Relaxed point defects in CsSmS2 (P63/mmc)

Each is one defect in a periodic cell, named by the atoms that it adds and removes. Nearby atoms may have rearranged, and its site needn't be the most stable one. Unless it was free, the lattice is the bulk crystal's, which may come from another functional.

One S vacancy (Cs14S27Sm14, charge +2), relaxed in r2SCAN:
55
Lattice="8.3438 7.226 0 -2.086 10.839 0 0 0 16.153" pbc="T T T"
Sm 2.09 3.616 0
Sm 0.004 7.228 0.002
Sm 4.17 7.228 0.002
Sm -2.083 10.836 0.001
Sm 2.086 10.837 0.002
Sm 6.256 10.84 0.001
Sm 4.173 14.453 0.001
S 0.007 4.811 1.485
S 4.172 4.822 1.494
S 2.089 8.431 1.496
S 6.264 8.436 1.485
S -0.004 12.044 1.485
S 4.172 12.038 1.493
S 6.267 15.655 1.493
Cs 6.282 6.045 3.939
Cs 6.268 13.217 3.941
Cs 2.057 13.255 3.94
Cs 0.002 2.41 3.986
Cs 2.064 6.039 3.973
Cs 0.027 9.649 3.974
Cs 4.173 9.607 3.975
S 4.286 4.891 6.538
S 4.057 12.1 6.532
S 6.271 15.529 6.539
S 2.086 8.432 6.631
S 0.007 4.723 6.692
S 6.339 8.482 6.687
S -0.079 12.089 6.689
Sm 2.334 3.762 7.897
Sm 6.009 10.981 7.897
Sm 6.261 17.783 7.897
Sm 0.056 7.151 8.112
Sm 4.213 7.314 8.111
Sm 1.998 10.836 8.115
Sm 4.174 14.448 8.147
S 2.123 5.969 9.577
S 6.318 6.052 9.569
S -0.065 9.634 9.575
S 4.202 9.694 9.575
S 6.256 13.179 9.57
S 2.028 13.289 9.576
Cs 0.007 4.844 12.241
Cs 4.194 4.824 12.183
Cs 2.088 8.431 12.169
Cs 6.233 8.425 12.242
Cs 0.02 12.027 12.242
Cs 4.16 12.06 12.182
Cs 6.252 15.637 12.182
S 0 2.41 14.631
S 2.085 6.025 14.653
S 6.257 6.026 14.661
S 0.001 9.635 14.652
S 4.17 9.634 14.653
S 2.084 13.247 14.66
S 6.26 13.247 14.661

One S vacancy (Cs14S27Sm14, charge +1, atomic moments summing to 0.2 μB), loosely relaxed in r2SCAN:
55
Lattice="8.3438 7.226 0 -2.086 10.839 0 0 0 16.153" pbc="T T T"
Sm -0.001 0 0.001
Sm 2.09 3.612 0
Sm 0.003 7.227 0.001
Sm 4.174 7.228 0.001
Sm 2.086 10.84 0.001
Sm 6.259 10.84 0
S 0.006 4.813 1.492
S 4.173 4.82 1.498
S 2.09 8.43 1.497
S 6.263 8.435 1.494
S -0.003 12.043 1.493
S 4.174 12.041 1.496
S 6.264 15.656 1.497
Cs 0.002 2.408 4.021
Cs 2.073 6.03 4.007
Cs 6.268 6.035 3.995
Cs 0.016 9.645 4.008
Cs 4.177 9.62 4.008
Cs 2.076 13.245 3.995
Cs 6.267 13.236 3.995
S 0.005 4.777 6.618
S 4.191 4.835 6.582
S 2.086 8.433 6.605
S 6.29 8.451 6.621
S 4.154 12.047 6.58
S -0.027 12.058 6.614
S 6.268 15.642 6.585
Sm 2.182 3.669 7.995
Sm 6.166 10.896 7.999
Sm 6.259 17.963 7.999
Sm 0.031 7.181 8.093
Sm 4.194 7.276 8.094
Sm 2.038 10.841 8.098
Sm 4.172 14.447 8.11
S 2.107 5.995 9.571
S 6.29 6.034 9.567
S -0.034 9.63 9.569
S 4.186 9.667 9.572
S 6.253 13.216 9.569
S 2.058 13.273 9.575
Cs 4.182 4.824 12.142
Cs 2.086 8.429 12.135
Cs 4.167 12.053 12.142
Cs 6.255 15.647 12.142
Cs 0.004 4.815 12.156
Cs 6.261 8.436 12.157
Cs -0.006 12.046 12.158
S 0 2.411 14.641
S 2.085 6.021 14.653
S 6.257 6.026 14.653
S -0.001 9.638 14.651
S 4.172 9.637 14.652
S 2.084 13.247 14.652
S 6.261 13.247 14.655
Sm 4.173 14.454 16.151

One Sm vacancy (Cs14S28Sm13, charge -3), relaxed in r2SCAN:
55
Lattice="8.3438 7.226 0 -2.086 10.839 0 0 0 16.153" pbc="T T T"
Sm 2.008 10.848 0.003
Sm 6.291 10.772 0.002
Sm 4.218 14.513 0.006
S 0.026 4.788 1.523
S 4.188 4.852 1.521
S 2.047 8.422 1.52
S 4.176 12.04 1.454
S 6.034 8.572 1.628
S 0.239 12.171 1.634
S 6.247 15.394 1.632
Cs 0.018 2.326 3.856
Cs 2.089 6.02 3.949
Cs 6.32 6.08 3.859
Cs -0.078 9.66 3.859
Cs 4.028 9.716 3.969
Cs 6.263 13.087 3.972
Cs 2.232 13.333 3.971
S 0.007 4.799 6.58
S 4.188 4.831 6.582
S 2.07 8.432 6.58
S 6.26 8.443 6.588
S 0.013 12.036 6.585
S 4.175 12.042 6.619
S 6.25 15.65 6.585
Sm 0.001 0 8.074
Sm 2.09 3.61 8.061
Sm -0.005 7.223 8.061
Sm 4.171 7.232 8.063
Sm 2.087 10.833 8.085
Sm 6.263 10.842 8.087
Sm 4.169 14.455 8.087
S 2.083 6.023 9.528
S 0.009 2.415 9.562
S 6.246 6.03 9.562
S -0.002 9.622 9.561
S 4.188 9.632 9.569
S 2.071 13.234 9.566
S 6.252 13.266 9.568
Cs 4.024 4.73 12.177
Cs -0.005 4.981 12.176
Cs 2.228 8.35 12.18
Cs 4.17 12.046 12.2
Cs 6.335 8.407 12.289
Cs -0.06 11.984 12.292
Cs 6.244 15.737 12.293
S 0.011 2.671 14.518
S 6.018 5.893 14.517
S 0.224 9.493 14.523
S 4.209 9.643 14.63
S 2.07 13.212 14.629
S 6.232 13.279 14.627
S 2.081 6.026 14.697
Sm 2.041 3.551 16.144
Sm 4.25 7.218 16.147
Sm -0.034 7.294 16.147

One Sm vacancy (Cs14S28Sm13, charge -2, atomic moments summing to 0.6 μB), relaxed in r2SCAN:
55
Lattice="8.3438 7.226 0 -2.086 10.839 0 0 0 16.153" pbc="T T T"
Sm 2.077 3.57 0.017
Sm 4.229 7.244 0.028
Sm 6.268 10.792 0.034
S 0.025 4.797 1.523
S 4.196 4.855 1.524
S 2.043 8.42 1.512
S 4.16 12.069 1.469
S 6.055 8.561 1.619
S 0.233 12.151 1.618
S 6.242 15.395 1.598
Cs 0.012 2.334 3.904
Cs 6.312 6.073 3.911
Cs -0.059 9.647 3.916
Cs 2.092 6.02 3.985
Cs 4.041 9.707 4.008
Cs 6.267 13.11 4.027
Cs 2.206 13.33 4.022
S 0.01 4.8 6.575
S 4.185 4.833 6.577
S 2.07 8.431 6.576
S 6.263 8.443 6.57
S 0.011 12.032 6.567
S 4.175 12.043 6.623
S 6.246 15.652 6.569
Sm 0 0 8.075
Sm 2.09 3.6 8.058
Sm -0.012 7.23 8.061
Sm 4.181 7.235 8.06
Sm 2.077 10.83 8.089
Sm 6.27 10.835 8.088
Sm 4.168 14.465 8.091
S 2.084 6.021 9.526
S 0.012 2.413 9.581
S 6.247 6.033 9.582
S -0.005 9.622 9.58
S 4.188 9.635 9.573
S 2.073 13.233 9.573
S 6.248 13.265 9.573
Cs 4.052 4.735 12.127
Cs -0.009 4.955 12.122
Cs 2.217 8.358 12.141
Cs 6.317 8.418 12.233
Cs -0.053 11.992 12.238
Cs 4.167 12.045 12.163
Cs 6.247 15.731 12.245
S 6.025 5.914 14.531
S 0.204 9.505 14.53
S 0.016 2.671 14.551
S 4.215 9.646 14.637
S 2.062 13.21 14.625
S 6.233 13.268 14.626
S 2.098 5.997 14.681
Sm -0.01 7.274 16.115
Sm 2.03 10.821 16.121
Sm 4.182 14.495 16.132

One interstitial S atom (Cs14S29Sm14, charge -2), loosely relaxed in r2SCAN:
57
Lattice="8.3438 7.226 0 -2.086 10.839 0 0 0 16.153" pbc="T T T"
Sm 8.341 7.228 0.504
S 4.129 4.824 1.38
S 0.024 4.85 1.383
S 2.097 8.396 1.383
S 5.975 8.587 1.377
S 0.274 12.206 1.38
S 6.253 15.339 1.381
S 4.169 12.043 1.454
S 8.342 7.227 3.145
Cs 2.088 6.031 3.964
Cs 4.215 9.609 3.994
Cs 2.049 13.232 3.986
Cs 6.261 13.291 3.987
Cs -0.022 2.816 4.073
Cs 5.923 5.791 4.067
Cs 0.368 9.472 4.078
S 6.219 8.447 6.618
S 4.175 12.044 6.594
S 0.044 12.072 6.622
S 6.267 15.612 6.622
S 4.118 4.793 6.69
S 0.009 4.883 6.688
S 2.141 8.394 6.686
Sm 0.001 0.005 7.993
Sm 2.07 3.606 8.143
Sm 0.004 7.247 8.144
Sm 4.189 7.222 8.144
Sm 2.087 10.845 8.106
Sm 6.256 10.835 8.102
Sm 4.179 14.453 8.103
S -0.024 2.374 9.584
S 6.301 6.022 9.582
S 4.181 9.644 9.62
S -0.023 9.676 9.582
S 2.086 13.24 9.618
S 6.249 13.252 9.616
S 2.086 6.022 9.655
Cs -0.014 4.747 12.125
Cs 4.236 4.846 12.124
Cs 2.026 8.477 12.123
Cs 4.169 12.046 12.086
Cs 6.302 8.397 12.166
Cs -0.056 12.021 12.168
Cs 6.263 15.714 12.169
S 2.076 6.024 14.501
S 4.161 9.661 14.494
S 2.105 13.243 14.496
S 6.235 13.231 14.498
S -0.019 2.343 14.692
S 6.313 6.045 14.686
S -0.054 9.679 14.689
Sm 2.087 3.603 16.034
Sm -0.018 7.23 16.041
Sm 4.174 7.238 16.034
Sm 2.087 10.85 16.067
Sm 6.243 10.84 16.063
Sm 4.172 14.446 16.063

One interstitial S atom (Cs14S29Sm14, charge -1, atomic moments summing to 0.6 μB), loosely relaxed in r2SCAN:
57
Lattice="8.3438 7.226 0 -2.086 10.839 0 0 0 16.153" pbc="T T T"
Sm 8.303 7.246 0.259
S 5.948 8.592 1.249
S 0.02 4.822 1.403
S 4.141 4.819 1.431
S 2.074 8.425 1.441
S 0.197 12.101 1.433
S 4.203 12.044 1.457
S 6.281 15.457 1.455
S 7.618 7.689 2.848
Cs 2.154 6.17 3.994
Cs 4.376 9.522 4.01
Cs -0.067 9.669 3.988
Cs 2.152 13.084 4.012
Cs 6.344 13.146 4.002
Cs 0.542 2.866 4.165
Cs 6.133 5.401 4.16
S 2.1 8.439 6.593
S 6.278 8.418 6.623
S 0.039 12.044 6.648
S 4.198 12.037 6.597
S 6.281 15.618 6.633
S 4.102 4.781 6.671
S 0.011 4.876 6.7
Sm 4.187 7.237 8.097
Sm 0.017 7.255 8.136
Sm -2.084 10.835 8.067
Sm 2.1 10.827 8.096
Sm 6.267 10.816 8.103
Sm 4.18 14.436 8.119
Sm 2.079 3.606 8.17
S -0.013 2.382 9.616
S 2.099 6.033 9.634
S 6.266 6.015 9.584
S 4.175 9.633 9.61
S 0.004 9.664 9.605
S 2.096 13.233 9.616
S 6.254 13.249 9.613
Cs -0.019 4.775 12.108
Cs 4.211 4.821 12.12
Cs 6.283 8.4 12.142
Cs 2.041 8.454 12.116
Cs 4.168 12.046 12.096
Cs 6.264 15.714 12.144
Cs -0.019 12.026 12.161
S 2.044 5.988 14.545
S 4.156 9.646 14.519
S 6.244 13.287 14.543
S 2.108 13.244 14.576
S 0.002 2.364 14.672
S 6.28 6.027 14.682
S -0.035 9.666 14.686
Sm 4.098 7.196 16.016
Sm 6.254 10.904 16.02
Sm 2.097 3.582 16.09
Sm -0.006 7.244 16.091
Sm 2.109 10.828 16.091
Sm 4.172 14.444 16.112

One interstitial Sm atom (Cs14S28Sm15, charge +3), loosely relaxed in r2SCAN:
57
Lattice="8.3438 7.226 0 -2.086 10.839 0 0 0 16.153" pbc="T T T"
Sm 4.271 7.23 0.036
Sm 0.144 7.298 0.016
Sm 6.38 10.966 0.027
Sm 4.189 14.458 0.018
S 0.058 12.052 1.427
S 4.263 4.83 1.53
S 0.103 4.938 1.513
S 2.236 8.461 1.497
S 4.258 12.064 1.522
S 6.567 8.398 1.599
S 6.381 15.953 1.58
Sm -1.722 11.051 3.003
Cs 6.02 13.439 4.038
Cs 2.234 5.8 4.082
Cs 4.103 9.633 4.098
Cs 2.029 13.143 4.105
Cs -0.587 3.124 4.267
Cs 5.996 5.906 4.322
Cs 0.326 8.776 4.279
S -0.707 11.641 5.5
S 6.134 8.474 6.603
S 4.176 12.02 6.611
S 6.215 15.557 6.616
S 4.127 4.769 6.701
S 0.036 4.987 6.71
S 2.184 8.385 6.763
Sm 8.292 7.212 7.889
Sm 6.303 10.888 8.133
Sm 4.242 7.211 8.191
Sm -0.036 7.315 8.216
Sm 2.274 10.745 8.207
Sm 4.169 14.413 8.157
Sm 2.056 3.827 8.252
S 0.05 2.362 9.46
S -0.014 9.798 9.477
S 2.021 13.21 9.521
S 6.338 6.022 9.567
S 2.088 6.068 9.71
S 4.238 9.663 9.672
S 6.252 13.249 9.66
Cs 0.051 12.098 12.042
Cs 4.25 4.803 12.124
Cs 6.364 8.457 12.062
Cs 6.357 15.695 12.059
Cs 0.011 4.86 12.154
Cs 2.173 8.494 12.157
Cs 4.211 12.1 12.185
S 0.086 2.54 14.63
S 6.301 6.013 14.625
S 0.151 9.669 14.619
S 2.202 6.094 14.693
S 4.354 9.645 14.724
S 2.156 13.286 14.715
S 6.353 13.355 14.754
Sm -2.006 10.892 15.722
Sm 2.173 3.726 16.141
Sm 2.275 10.826 16.122

S in place of one Cs atom (Cs13S29Sm14, charge +1), relaxed in r2SCAN:
56
Lattice="8.3438 7.226 0 -2.086 10.839 0 0 0 16.153" pbc="T T T"
Sm 0.002 0.002 0.015
Sm 2.069 3.593 0
Sm 6.269 10.818 0.002
S -0.001 4.819 1.418
S 6.247 8.408 1.442
S 0.013 12.023 1.449
S 4.175 4.811 1.459
S 2.088 8.41 1.467
S 4.164 12.038 1.469
S 6.262 15.621 1.463
Cs 2.006 5.901 3.926
Cs 6.302 6.034 3.903
Cs -0.035 9.642 3.904
Cs 4.254 9.624 3.878
Cs 6.328 13.122 3.937
Cs 2.004 13.261 3.886
S 0 1.463 5.217
S 6.612 8.631 6.396
S -0.353 12.21 6.399
S 4.133 4.83 6.575
S 0.013 4.907 6.635
S 2.138 8.433 6.559
S 4.176 12.033 6.57
S 6.24 15.71 6.601
Sm -0.031 7.295 8.036
Sm 4.131 14.45 8.025
Sm 2.025 3.721 8.129
Sm 4.049 7.107 8.117
Sm 2.282 10.727 8.119
Sm 6.339 11.025 8.12
Sm 6.251 17.971 8.226
S 2.016 13.193 9.44
S 6.209 6.033 9.549
S 4.289 9.58 9.482
S 0.055 9.696 9.545
S -0.015 2.417 9.563
S 2.068 6.074 9.602
S 6.247 13.338 9.578
Cs -0.013 4.821 12.205
Cs 4.178 4.784 12.198
Cs 2.092 8.444 12.211
Cs 6.257 8.423 12.201
Cs 4.163 12.041 12.182
Cs -0.002 12.058 12.184
Cs 6.265 15.668 12.206
S -0.004 2.392 14.634
S 2.091 6.007 14.614
S 6.261 6.008 14.63
S -0.005 9.631 14.628
S 4.172 9.632 14.624
S 2.086 13.235 14.629
S 6.243 13.235 14.623
Sm 0.004 7.206 16.12
Sm 4.176 7.219 16.125
Sm 2.077 10.828 16.131
Sm 4.171 14.441 16.128

S in place of one Cs atom (Cs13S29Sm14, charge -1), loosely relaxed in r2SCAN:
56
Lattice="8.3438 7.226 0 -2.086 10.839 0 0 0 16.153" pbc="T T T"
Sm 4.157 7.208 0.006
Sm 4.184 14.46 0.028
Sm 2.067 3.642 0.067
Sm 8.293 7.268 0.083
Sm 6.289 10.862 0.054
S 4.195 4.83 1.508
S -0.12 5.027 1.474
S 2.088 8.438 1.49
S 6.146 8.425 1.458
S 4.161 12.04 1.494
S 6.229 15.687 1.527
S 0.167 11.652 1.608
S 1.079 2.429 2.253
Cs 1.982 5.836 4.043
Cs 6.309 6.145 4.077
Cs 4.243 9.609 4.063
Cs 1.976 13.224 4.078
Cs 6.247 13.153 4.085
Cs -0.052 9.575 4.176
S 4.15 4.799 6.617
S 2.062 8.387 6.626
S 4.126 12.014 6.633
S 6.222 15.621 6.639
S -0.038 4.804 6.662
S 6.215 8.405 6.674
S -0.022 12.003 6.663
Sm 2.043 3.584 8.09
Sm -0.03 7.186 8.127
Sm 4.145 7.202 8.122
Sm 8.312 7.213 8.104
Sm 2.04 10.809 8.123
Sm 6.231 10.815 8.101
Sm 4.132 14.43 8.113
S -0.032 2.388 9.62
S 2.054 5.99 9.638
S 6.227 5.989 9.633
S -0.04 9.608 9.638
S 4.141 9.613 9.638
S 2.054 13.231 9.621
S 6.212 13.231 9.63
Cs -0.034 4.796 12.143
Cs 2.053 8.415 12.13
Cs 6.272 8.408 12.131
Cs -0.017 12.061 12.144
Cs 4.146 12.051 12.125
Cs 6.242 15.66 12.146
Cs 4.149 4.806 12.151
S 4.214 9.63 14.602
S -0.025 9.706 14.643
S 6.231 13.261 14.642
S 0.016 2.413 14.692
S 2.043 6.024 14.667
S 6.276 6.031 14.671
S 2.076 13.256 14.693
Sm -0.025 7.297 16.133
Sm 2.203 10.782 16.063

S in place of one Cs atom (Cs13S29Sm14, charge -3), relaxed in r2SCAN:
56
Lattice="8.3438 7.226 0 -2.086 10.839 0 0 0 16.153" pbc="T T T"
Sm -0.001 0.061 0.275
S 6.1 8.476 1.279
S 0.158 12.094 1.3
S 0.007 4.841 1.381
S 4.14 4.834 1.412
S 2.118 8.427 1.415
S 4.171 12.052 1.463
S 6.266 15.576 1.49
Cs 2.007 5.963 4.043
Cs 6.208 5.982 4.04
Cs 4.674 9.591 4.04
Cs 0.06 9.699 4.042
Cs 6.335 13.104 4.041
Cs 1.687 13.232 4.038
S -0.066 1.092 4.111
S 4.171 12.054 6.614
S 6.266 15.568 6.58
S 0.007 4.843 6.698
S 4.141 4.836 6.664
S 2.117 8.428 6.661
S 6.072 8.488 6.806
S 0.183 12.107 6.779
Sm -0.001 0.077 7.744
Sm 2.082 3.623 8.147
Sm 0.001 7.248 8.114
Sm 6.25 10.858 8.135
Sm 4.169 14.471 8.095
Sm 4.153 7.228 8.193
Sm 2.116 10.84 8.158
S -0.006 2.378 9.575
S 6.315 6.03 9.56
S -0.053 9.675 9.558
S 6.244 13.289 9.649
S 2.047 6.031 9.707
S 4.172 9.656 9.73
S 2.121 13.285 9.683
Cs -0.041 4.773 12.111
Cs 4.23 4.871 12.112
Cs 6.314 8.386 12.109
Cs 2.004 8.479 12.112
Cs -0.021 12.04 12.109
Cs 4.19 12.087 12.115
Cs 6.259 15.721 12.108
S 2.049 6.03 14.527
S 4.172 9.654 14.507
S -0.007 2.382 14.643
S 2.117 13.283 14.551
S 6.245 13.286 14.582
S 6.308 6.024 14.657
S -0.046 9.669 14.66
Sm 4.157 7.229 16.042
Sm 2.08 3.62 16.085
Sm 0.002 7.245 16.115
Sm 2.114 10.841 16.076
Sm 6.251 10.855 16.097
Sm 4.169 14.468 16.134

S in place of one Cs atom (Cs13S29Sm14, charge -2, atomic moments summing to 0.6 μB), relaxed in r2SCAN:
56
Lattice="8.3438 7.226 0 -2.086 10.839 0 0 0 16.153" pbc="T T T"
Sm 4.186 14.441 0.01
S 0.035 4.837 1.337
S 6.24 8.397 1.313
S 0.048 12.037 1.329
S 4.174 4.823 1.464
S 2.094 8.427 1.474
S 4.179 12.022 1.467
S 6.282 15.641 1.465
Cs 1.951 5.878 4.038
Cs 6.316 6.208 4.039
S 7.854 9.354 4.036
Cs 4.365 9.554 4.038
Cs -0.216 9.968 4.037
Cs 6.418 12.895 4.039
Cs 1.849 13.252 4.039
S 4.17 4.82 6.613
S 2.094 8.425 6.611
S 4.18 12.02 6.612
S 6.28 15.641 6.613
S 0.035 4.833 6.741
S 0.042 12.033 6.746
S 6.238 8.394 6.764
Sm 2.096 3.603 8.128
Sm 0.018 7.226 8.111
Sm 4.173 7.219 8.123
Sm -2.082 10.84 8.11
Sm 2.103 10.827 8.114
Sm 6.285 10.814 8.101
Sm 4.182 14.441 8.068
S 6.265 5.974 9.622
S 0.011 9.624 9.641
S 4.178 9.633 9.646
S 2.132 13.247 9.63
S 6.245 13.25 9.606
S 0.014 2.399 9.655
S 2.099 6.018 9.658
Cs -0.016 4.825 12.114
Cs 4.195 4.799 12.114
Cs 2.098 8.426 12.114
Cs 6.271 8.385 12.113
Cs 0.041 12.044 12.113
Cs 4.198 12.039 12.114
Cs 6.266 15.639 12.114
S 0.015 2.401 14.576
S 2.101 6.021 14.568
S 6.265 5.977 14.61
S 0.012 9.627 14.586
S 4.183 9.634 14.581
S 2.132 13.249 14.601
S 6.249 13.253 14.622
Sm 2.096 3.608 16.103
Sm 0.023 7.23 16.119
Sm 4.17 7.223 16.109
Sm -2.079 10.84 16.123
Sm 2.107 10.824 16.116
Sm 6.285 10.819 16.129

S in place of one Sm atom (Cs14S29Sm13, charge +1), loosely relaxed in r2SCAN:
56
Lattice="8.3438 7.226 0 -2.086 10.839 0 0 0 16.153" pbc="T T T"
Sm 2.169 3.576 0.139
Sm 4.212 14.42 0.14
S 6.425 8.299 1.28
S -0.033 4.761 1.414
S 4.195 4.901 1.473
S 2.075 8.432 1.501
S 4.174 11.999 1.501
S 0.137 12.145 1.585
S 6.221 15.505 1.564
Cs 0.034 2.384 4.028
Cs 2.048 6.002 4.049
Cs -0.05 9.656 3.98
Cs 6.296 5.999 4.055
Cs 4.166 9.618 4.099
Cs 6.294 13.186 4.066
Cs 2.15 13.278 4.083
S 0.014 4.794 6.58
S 4.18 4.818 6.576
S 2.084 8.425 6.558
S 6.267 8.422 6.558
S 0.004 12.038 6.566
S 4.18 12.025 6.584
S 6.254 15.639 6.581
Sm 2.094 3.596 8.066
Sm 0.001 7.215 8.061
Sm 4.168 7.22 8.054
Sm -2.073 10.828 8.059
Sm 2.078 10.833 8.068
Sm 6.266 10.832 8.067
Sm 4.174 14.44 8.077
S 0.002 2.395 9.582
S 2.088 6.003 9.575
S 6.256 6.022 9.571
S 0.001 9.621 9.568
S 4.171 9.63 9.55
S 2.08 13.241 9.583
S 6.262 13.239 9.586
Cs -0.01 4.795 12.047
Cs 6.211 8.451 11.986
Cs 4.197 4.813 12.055
Cs 2.114 8.403 12.084
Cs 0.002 11.998 12.117
Cs 4.127 12.03 12.09
Cs 6.284 15.684 12.097
S 2.062 5.938 14.636
S 0.091 9.56 14.573
S 6.201 13.254 14.617
S 4.183 9.629 14.664
S 2.101 13.313 14.664
S -0.157 2.013 14.811
S 6.476 6.318 14.806
S 7.749 7.54 15.973
Sm -0.097 7.312 16.139
Sm 3.934 7.257 16.088
Sm 1.937 10.864 16.114
Sm 6.153 10.978 16.124

S in place of one Sm atom (Cs14S29Sm13, charge -1), relaxed in r2SCAN:
56
Lattice="8.3438 7.226 0 -2.086 10.839 0 0 0 16.153" pbc="T T T"
Sm 2.096 3.588 0.008
Sm 6.297 10.738 0.012
Sm -0.086 7.102 0.124
Sm 4.138 7.332 0.123
Sm 2.053 10.939 0.106
Sm 4.254 14.387 0.155
S 4.215 4.883 1.474
S 2.017 8.446 1.494
S 4.156 11.992 1.518
S 0.028 4.74 1.56
S 6.04 8.55 1.619
S 0.214 12.185 1.605
S 6.269 15.343 1.682
Cs 0.011 2.312 3.945
Cs 6.318 6.066 3.94
Cs -0.064 9.675 3.949
Cs 2.097 6.018 4.039
Cs 4.052 9.68 4.076
Cs 6.264 13.064 4.095
Cs 2.185 13.344 4.059
S 0.021 4.8 6.607
S 4.179 4.847 6.609
S 2.065 8.439 6.601
S 6.255 8.443 6.586
S 4.164 12.043 6.646
S 0.022 12.05 6.603
S 6.255 15.657 6.588
Sm -0.001 0.016 8.067
Sm 2.093 3.615 8.097
Sm -0.005 7.228 8.07
Sm 4.174 7.253 8.085
Sm 2.081 10.844 8.112
Sm 6.266 10.826 8.1
Sm 4.17 14.469 8.088
S 0.008 2.418 9.599
S 2.099 6.043 9.579
S 6.253 6.043 9.585
S -0.016 9.637 9.586
S 4.176 9.641 9.611
S 6.248 13.244 9.557
S 2.085 13.26 9.613
Cs 6.238 15.59 12.026
Cs 4.16 4.828 12.143
Cs 0.004 4.984 12.121
Cs 2.082 8.455 12.127
Cs 6.319 8.452 12.189
Cs -0.057 12.048 12.193
Cs 4.193 12.041 12.168
S 0.027 2.776 14.528
S 6.491 5.929 14.625
S -0.249 9.502 14.632
S 2.119 6.1 14.689
S 4.124 9.638 14.651
S 2.123 13.242 14.655
S 6.219 13.247 14.686
S 6.251 17.831 14.797

S in place of one Sm atom (Cs14S29Sm13, charge -3), relaxed in r2SCAN:
56
Lattice="8.3438 7.226 0 -2.086 10.839 0 0 0 16.153" pbc="T T T"
Sm 0.047 7.312 0.043
Sm 4.334 7.272 0.018
Sm 6.347 10.831 0.044
Sm 2.076 10.881 0.022
Sm 4.298 14.585 0.031
S 4.223 12.125 1.448
S 0.1 4.799 1.546
S 4.252 4.897 1.505
S 2.15 8.445 1.533
S 0.288 12.185 1.641
S 6.035 8.727 1.755
S 6.365 15.323 1.759
Cs 0.087 2.348 3.89
Cs 6.382 6.124 3.86
Cs -0.012 9.677 3.888
Cs 2.136 6.046 3.953
Cs 4.002 9.788 4.014
Cs 6.303 13.013 4.009
Cs 2.276 13.379 3.968
S 0.02 4.802 6.597
S 4.206 4.842 6.59
S 2.085 8.436 6.597
S 6.277 8.457 6.611
S 0.024 12.03 6.599
S 6.255 15.665 6.596
S 4.188 12.05 6.652
Sm 2.096 3.609 8.047
Sm -0.003 7.236 8.068
Sm 4.189 7.24 8.077
Sm -2.077 10.845 8.101
Sm 2.098 10.828 8.107
Sm 6.279 10.85 8.118
Sm 4.182 14.466 8.101
S 2.076 6.035 9.517
S 0.036 2.427 9.597
S 6.244 6.03 9.598
S 0.006 9.622 9.591
S 4.21 9.635 9.597
S 2.078 13.222 9.558
S 6.261 13.286 9.591
Cs 3.749 4.575 12.029
Cs -0.027 5.049 12.206
Cs 2.301 8.341 12.221
Cs 4.2 12.084 12.237
Cs 6.399 8.427 12.309
Cs -0.047 11.949 12.342
Cs 6.289 15.793 12.318
S 5.622 5.677 14.131
S 0.062 2.755 14.52
S 0.319 9.503 14.554
S 4.302 9.662 14.648
S 2.106 13.212 14.645
S 2.112 6.051 14.73
S 6.279 13.355 14.653
S 7.011 6.48 15.425
Sm 2.098 3.583 16.151

S in place of one Sm atom (Cs14S29Sm13, charge -5), relaxed in r2SCAN:
56
Lattice="8.3438 7.226 0 -2.086 10.839 0 0 0 16.153" pbc="T T T"
Sm 2.076 3.655 0.031
Sm 6.344 10.854 0.059
S 4.23 12.106 1.44
S 4.216 4.995 1.515
S 1.981 8.556 1.51
S 0.06 4.756 1.61
S 5.967 8.608 1.668
S 0.337 12.239 1.667
S 6.218 15.108 2.154
Cs 0.054 2.25 3.802
Cs 2.043 6.107 3.879
Cs 6.292 6.139 3.882
Cs -0.08 9.705 3.872
Cs 3.934 9.759 3.918
Cs 2.388 13.455 3.876
Cs 6.273 12.718 4.063
S 0.022 4.792 6.616
S 4.182 4.837 6.593
S 2.057 8.436 6.594
S 6.259 8.456 6.6
S 0.004 12.029 6.601
S 6.231 15.649 6.613
S 4.146 12.038 6.658
Sm 2.084 3.601 8.05
Sm -0.027 7.229 8.076
Sm 4.169 7.236 8.063
Sm 2.073 10.825 8.106
Sm 6.258 10.844 8.105
Sm 4.163 14.457 8.107
Sm 6.249 18.055 8.101
S 2.062 6.021 9.488
S 2.062 13.224 9.547
S 0.014 2.422 9.564
S 6.215 6.034 9.572
S -0.008 9.618 9.572
S 4.197 9.64 9.556
S 6.235 13.263 9.58
Cs 3.671 4.533 12.151
Cs 2.663 8.108 12.212
Cs -0.07 5.092 12.267
Cs 4.099 12.057 12.279
Cs 6.459 8.471 12.377
Cs -0.076 11.971 12.363
Cs 6.224 15.822 12.413
S 5.454 6.004 14.171
S 0.791 9.549 14.209
S 0.09 2.759 14.54
S 4.358 9.734 14.646
S 6.193 13.232 14.64
S 2.098 13.33 14.663
S 1.896 6.105 14.799
S 6.229 16.672 15.537
Sm 4.113 7.318 16.098
Sm -0.232 7.642 16.112
Sm 2.134 10.969 16.112
Sm 4.377 14.851 16.119
